Relaxed structures: Fm-3m Rb2TeCl6(111) on R3m Sb2TeSe2(0001)

1 cell of Rb2TeCl6(111) on 3 of Sb2TeSe2(0001), with [10-1] along [10-10]; the film is strained by −0.7% and −0.7% in the plane and +0.6% along its normal. The learned potential PET-MAD placed the film on the substrate, for up to three pairs of terminations. DFT then relaxed up to 6 Å on each side of the interface, with the rest of the substrate held and the rest of the film rigid, and the same atoms of each slab alone.

The interface (24 Cl, 8 Rb, 18 Sb, 18 Se and 13 Te atoms), relaxed in r2SCAN+rVV10:
81
Lattice="0 7.1247 0 -6.1702 -3.5624 0 0 0 64" pbc="T T F"
Se -6.165 -1.188 6.645
Se -4.108 2.375 6.645
Se -2.052 5.937 6.645
Sb -4.111 0 8.141
Sb -6.168 3.562 8.141
Sb -2.054 3.562 8.141
Se -6.165 1.19 9.972
Se -2.051 1.19 9.972
Se -4.108 4.752 9.972
Sb -2.057 -1.187 11.82
Sb -4.114 2.375 11.82
Sb 0 2.375 11.82
Te -4.114 0 13.59
Te 0 0 13.59
Te -2.057 3.562 13.59
Se -4.114 -2.375 16.578
Se -2.057 1.187 16.578
Se 0 4.75 16.578
Sb -2.057 -1.187 18.085
Sb -4.114 2.375 18.085
Sb 0 2.375 18.085
Se -4.114 0 19.892
Se 0 0 19.892
Se -2.057 3.562 19.892
Sb -4.114 -2.375 21.739
Sb -2.057 1.187 21.739
Sb 0 4.75 21.739
Te -2.057 -1.187 23.509
Te -4.114 2.375 23.509
Te 0 2.375 23.509
Se -4.114 0 26.497
Se 0 0 26.497
Se -2.057 3.562 26.497
Sb -4.114 -2.375 28.004
Sb -2.057 1.187 28.004
Sb 0 4.75 28.004
Se -2.056 -1.186 29.837
Se -4.11 2.373 29.838
Se -0.003 2.372 29.838
Sb -4.112 0.027 31.661
Sb -2.035 3.547 31.663
Sb -0.024 7.11 31.663
Te -4.114 -2.374 33.405
Te -6.166 1.184 33.447
Te -2.055 1.184 33.436
Cl -0.928 2.925 36.745
Cl -0.907 6.421 36.721
Cl -4.069 1.083 36.751
Rb -4.014 4.644 37.07
Te -1.962 1.093 38.16
Cl -6.079 -2.46 39.69
Cl -2.962 -0.699 39.689
Rb -6.073 1.092 39.709
Cl -2.996 2.852 39.706
Cl -5.005 -0.684 42.615
Rb -1.951 1.091 42.614
Cl -5.06 2.898 42.617
Cl -1.96 4.622 42.619
Te -6.063 1.091 44.092
Cl -3.994 1.124 45.562
Cl -0.898 2.845 45.565
Rb -4.007 4.654 45.568
Cl -0.956 6.426 45.568
Cl -6.074 -2.503 48.51
Cl -3.003 -0.665 48.508
Rb -6.065 1.091 48.505
Cl -2.948 2.878 48.506
Te -4.006 4.653 49.983
Cl -5.069 -0.699 51.459
Rb -1.95 1.091 51.459
Cl -5.012 2.845 51.456
Cl -1.937 4.687 51.453
Cl -4.003 1.054 54.413
Cl -0.959 2.883 54.413
Rb -4.011 4.652 54.357
Cl -0.899 6.456 54.407
Te -1.953 1.087 55.945
Rb -6.066 1.09 57.1
Cl -6.022 -2.431 57.364
Cl -2.971 -0.758 57.358
Cl -3.043 2.883 57.364

The strained slab of Fm-3m Rb2TeCl6(111) alone (24 Cl, 8 Rb and 4 Te atoms), relaxed in r2SCAN+rVV10:
36
Lattice="0 7.1247 0 -6.1702 -3.5624 0 0 0 34.56" pbc="T T F"
Cl -4.033 1.048 6.957
Cl -0.918 2.932 6.958
Cl -0.843 6.415 6.951
Rb -3.99 4.651 7.217
Te -1.931 1.088 8.373
Cl -6.05 -2.44 9.905
Cl -2.926 -0.708 9.907
Cl -2.985 2.845 9.908
Rb -6.045 1.088 9.959
Cl -4.988 -0.685 12.86
Rb -1.935 1.09 12.859
Cl -5.043 2.896 12.862
Cl -1.944 4.62 12.863
Te -6.047 1.09 14.336
Cl -3.978 1.123 15.806
Cl -0.882 2.843 15.809
Rb -3.99 4.652 15.813
Cl -0.939 6.425 15.813
Rb -6.048 1.09 18.75
Cl -6.057 -2.504 18.754
Cl -2.986 -0.666 18.753
Cl -2.931 2.877 18.751
Te -3.99 4.652 20.227
Cl -5.053 -0.7 21.703
Rb -1.933 1.09 21.704
Cl -4.995 2.843 21.7
Cl -1.921 4.685 21.697
Rb -3.994 4.651 24.601
Cl -3.986 1.053 24.657
Cl -0.942 2.882 24.657
Cl -0.883 6.455 24.651
Te -1.936 1.085 26.19
Rb -6.05 1.089 27.345
Cl -6.006 -2.432 27.609
Cl -2.954 -0.76 27.602
Cl -3.027 2.881 27.608
